Relaxed structures: I4/mmm Ba2ZrS4(001) on Fd-3m C(110)

3 cells of Ba2ZrS4(001) on 8 of C(110), with [1-10] along [001]; the film is strained by +1.5% and −4.3% in the plane and +1.0% along its normal. The learned potential PET-MAD placed the film on the substrate, for up to three pairs of terminations. DFT then relaxed up to 6 Å on each side of the interface, with the rest of the substrate held and the rest of the film rigid, and the same atoms of each slab alone.

The interface (18 Ba, 176 C, 16 H, 36 S and 9 Zr atoms), relaxed in r2SCAN+rVV10:
255
Lattice="0 7.1176 0 -10.0658 -3.5588 0 0 0 50.4" pbc="T T F"
H -7.551 -2.362 6.839
H -8.808 -0.309 6.84
H -6.292 -0.309 6.84
H -3.775 -0.309 6.84
H -1.259 -0.309 6.84
H -7.551 1.197 6.839
H -5.034 1.197 6.839
H -2.518 1.197 6.839
H -0.001 1.197 6.839
H -8.808 3.25 6.84
H -6.292 3.25 6.84
H -3.775 3.25 6.84
H -1.259 3.25 6.84
H -5.034 4.755 6.839
H -2.518 4.755 6.839
H -0.001 4.755 6.839
C -7.55 -1.761 7.751
C -5.033 -1.761 7.751
C -8.808 -0.909 7.751
C -6.291 -0.909 7.751
C -3.775 -0.909 7.751
C -7.55 1.797 7.751
C -5.033 1.797 7.751
C -2.517 1.797 7.751
C 0 1.797 7.751
C -8.808 2.65 7.751
C -6.291 2.65 7.751
C -3.775 2.65 7.751
C -1.258 2.65 7.751
C -2.517 5.356 7.751
C 0 5.356 7.751
C -1.258 6.209 7.751
C -8.808 0.003 8.979
C -6.292 0.003 8.979
C -3.775 0.003 8.979
C -1.259 0.003 8.979
C -7.55 0.886 8.98
C -5.033 0.886 8.98
C -2.517 0.886 8.98
C 0 0.886 8.98
C -8.808 3.561 8.979
C -6.292 3.561 8.979
C -3.775 3.561 8.979
C -1.259 3.561 8.979
C -7.55 4.444 8.98
C -5.033 4.444 8.98
C -2.517 4.444 8.98
C 0 4.444 8.98
C -7.549 -1.78 10.235
C -8.808 -0.89 10.235
C -6.292 -0.89 10.235
C -3.775 -0.89 10.235
C -7.549 1.778 10.235
C -5.033 1.778 10.235
C -2.516 1.778 10.235
C 0 1.778 10.235
C -8.808 2.669 10.235
C -6.292 2.669 10.235
C -3.775 2.669 10.235
C -1.259 2.669 10.235
C -5.033 5.337 10.235
C -2.516 5.337 10.235
C 0 5.337 10.235
C -1.259 6.228 10.235
C -7.549 -2.669 11.49
C -8.808 0 11.49
C -6.291 0 11.49
C -3.775 0 11.49
C -1.258 0 11.49
C -7.549 0.89 11.49
C -5.033 0.89 11.49
C -2.517 0.89 11.49
C 0 0.89 11.49
C -8.808 3.559 11.49
C -6.291 3.559 11.49
C -3.775 3.559 11.49
C -1.258 3.559 11.49
C -5.033 4.449 11.49
C -2.517 4.449 11.49
C 0 4.449 11.49
C -7.549 -1.779 12.748
C -5.033 -1.779 12.748
C -8.808 -0.89 12.748
C -6.291 -0.89 12.748
C -3.775 -0.89 12.748
C -7.549 1.779 12.748
C -5.033 1.779 12.748
C -2.517 1.779 12.748
C 0 1.779 12.748
C -8.808 2.669 12.748
C -6.291 2.669 12.748
C -3.775 2.669 12.748
C -1.258 2.669 12.748
C -2.517 5.338 12.748
C 0 5.338 12.748
C -1.258 6.228 12.748
C -7.549 -2.669 14.006
C -8.808 0 14.006
C -6.291 0 14.006
C -3.775 0 14.006
C -1.258 0 14.006
C -7.549 0.89 14.006
C -5.033 0.89 14.006
C -2.517 0.89 14.006
C 0 0.89 14.006
C -8.808 3.559 14.006
C -6.291 3.559 14.006
C -3.775 3.559 14.006
C -1.258 3.559 14.006
C -5.033 4.449 14.006
C -2.517 4.449 14.006
C 0 4.449 14.006
C -7.549 -1.779 15.264
C -5.033 -1.779 15.264
C -8.808 -0.89 15.264
C -6.291 -0.89 15.264
C -3.775 -0.89 15.264
C -7.549 1.779 15.264
C -5.033 1.779 15.264
C -2.517 1.779 15.264
C 0 1.779 15.264
C -8.808 2.669 15.264
C -6.291 2.669 15.264
C -3.775 2.669 15.264
C -1.258 2.669 15.264
C -2.517 5.338 15.264
C 0 5.338 15.264
C -1.258 6.228 15.264
C -7.549 -2.669 16.523
C -8.808 0 16.523
C -6.291 0 16.523
C -3.775 0 16.523
C -1.258 0 16.523
C -7.549 0.89 16.523
C -5.033 0.89 16.523
C -2.517 0.89 16.523
C 0 0.89 16.523
C -8.808 3.559 16.523
C -6.291 3.559 16.523
C -3.775 3.559 16.523
C -1.258 3.559 16.523
C -5.033 4.449 16.523
C -2.517 4.449 16.523
C 0 4.449 16.523
C -10.064 -1.78 17.774
C -7.548 -1.777 17.775
C -5.027 -1.772 17.773
C -8.805 -0.896 17.779
C -6.287 -0.891 17.788
C -3.774 -0.885 17.78
C -7.549 1.778 17.776
C -5.043 1.787 17.773
C -2.517 1.782 17.776
C -8.806 2.661 17.779
C -6.295 2.675 17.782
C -3.78 2.665 17.786
C -1.258 2.661 17.778
C -2.518 5.338 17.776
C 0 5.334 17.78
C -1.26 6.219 17.778
C -3.775 3.565 19.048
C -8.81 0.017 19.062
C -6.288 0.008 19.051
C -3.776 0.035 19.051
C -1.263 0.027 19.065
C -7.548 0.843 19.067
C 0.001 0.84 19.063
C -5.03 0.884 19.065
C -2.52 0.883 19.052
C -8.801 3.586 19.067
C -6.288 3.596 19.052
C -1.256 3.576 19.062
C -7.545 4.443 19.052
C -5.032 4.442 19.064
C -2.517 4.403 19.067
C 0 4.417 19.054
C -10.065 -1.68 20.096
C -7.552 1.881 20.126
C -8.809 2.548 20.136
C -2.513 5.44 20.125
C -1.256 6.108 20.137
C -7.584 -1.722 20.196
C -4.996 -1.668 20.172
C -8.816 -1 20.187
C -3.768 -0.945 20.213
C -2.481 1.835 20.196
C -5.07 1.891 20.173
C -6.298 2.614 20.213
C -1.249 2.557 20.184
C 0 5.396 20.192
C -6.308 -0.924 20.335
C -3.756 2.635 20.331
S -6.412 0.026 21.943
S -3.649 3.588 21.937
S -10.048 -3.144 22.553
Ba -10.036 0.186 22.659
Ba -3.251 0.293 22.706
Ba -6.789 3.853 22.708
S -4.994 -1.615 24.888
S -8.339 1.903 24.897
S -5.036 1.944 24.899
S -1.692 5.466 24.901
Zr -10.048 -3.395 24.955
S -8.353 -1.585 25.106
S -1.675 1.981 25.091
Zr -6.681 0.142 25.238
Zr -3.349 3.703 25.239
Ba -10.047 0.171 27.322
Ba -3.337 0.171 27.322
Ba -6.692 3.73 27.322
S -10.05 -3.39 27.647
S -6.694 0.168 27.647
S -3.339 3.727 27.647
S -10.049 0.167 30.409
S -3.339 0.167 30.409
S -6.694 3.726 30.409
Ba -10.048 -3.387 30.733
Ba -6.692 0.172 30.733
Ba -3.337 3.73 30.733
S -8.37 -1.609 33.006
S -5.017 -1.608 33.008
Zr -10.049 0.17 33.009
Zr -3.338 0.17 33.009
S -5.015 1.95 33.006
S -8.372 1.951 33.008
S -1.662 1.951 33.008
Zr -6.694 3.729 33.009
S -1.66 5.509 33.006
Ba -10.047 -3.388 35.282
Ba -6.692 0.171 35.282
Ba -3.337 3.73 35.282
S -10.05 0.168 35.607
S -3.339 0.168 35.607
S -6.694 3.727 35.607
S -10.049 -3.392 38.369
S -6.694 0.167 38.369
S -3.339 3.726 38.369
Ba -10.048 0.172 38.693
Ba -3.337 0.172 38.693
Ba -6.692 3.73 38.693
Zr -10.048 -3.388 40.998
S -8.372 -1.611 40.962
S -5.021 -1.615 40.96
Zr -6.692 0.171 40.998
S -8.376 1.944 40.96
S -5.017 1.948 40.962
S -1.665 1.944 40.96
Zr -3.337 3.73 40.998
S -1.661 5.506 40.962
Ba -10.044 0.169 43.138
Ba -3.334 0.169 43.138
Ba -6.689 3.728 43.138
S -10.049 -3.398 43.554
S -6.694 0.161 43.554
S -3.339 3.72 43.554

The strained slab of I4/mmm Ba2ZrS4(001) alone (18 Ba, 36 S and 9 Zr atoms), relaxed in r2SCAN+rVV10:
63
Lattice="0 7.1176 0 -10.0658 -3.5588 0 0 0 34.56" pbc="T T F"
S -10.031 -3.345 6.721
S -6.673 0.044 6.721
S -3.323 3.611 6.721
Ba -10.031 0.04 7.126
Ba -3.322 0.167 7.127
Ba -6.673 3.731 7.127
Zr -10.031 -3.444 9.28
S -4.976 -1.645 9.327
Zr -6.676 0.115 9.28
S -8.361 1.886 9.282
S -5.02 1.913 9.323
Zr -3.321 3.674 9.281
S -1.633 5.443 9.284
S -8.344 -1.674 9.363
S -1.652 1.885 9.361
Ba -10.03 0.114 11.596
Ba -3.319 0.114 11.596
Ba -6.675 3.673 11.596
S -10.032 -3.447 11.921
S -6.677 0.112 11.921
S -3.322 3.671 11.921
S -10.032 0.11 14.682
S -3.322 0.11 14.682
S -6.677 3.669 14.682
Ba -10.03 -3.444 15.007
Ba -6.675 0.115 15.007
Ba -3.32 3.674 15.007
S -8.353 -1.665 17.28
S -5 -1.665 17.281
Zr -10.031 0.114 17.283
Zr -3.321 0.114 17.283
S -8.355 1.894 17.281
S -4.998 1.893 17.28
S -1.645 1.894 17.281
Zr -6.676 3.673 17.283
S -1.643 5.452 17.28
Ba -10.03 -3.444 19.556
Ba -6.675 0.114 19.556
Ba -3.319 3.673 19.556
S -10.032 0.112 19.881
S -3.322 0.112 19.881
S -6.677 3.67 19.881
S -10.032 -3.449 22.642
S -6.677 0.11 22.642
S -3.322 3.669 22.642
Ba -10.03 0.115 22.967
Ba -3.32 0.115 22.967
Ba -6.675 3.674 22.967
S -8.354 -1.668 25.236
S -5.003 -1.672 25.234
S -8.358 1.887 25.234
S -4.999 1.891 25.236
S -1.648 1.887 25.234
S -1.644 5.45 25.236
Zr -10.03 -3.445 25.272
Zr -6.675 0.114 25.272
Zr -3.32 3.673 25.272
Ba -10.027 0.112 27.411
Ba -3.316 0.112 27.411
Ba -6.672 3.671 27.411
S -10.032 -3.455 27.828
S -6.677 0.104 27.828
S -3.321 3.663 27.828
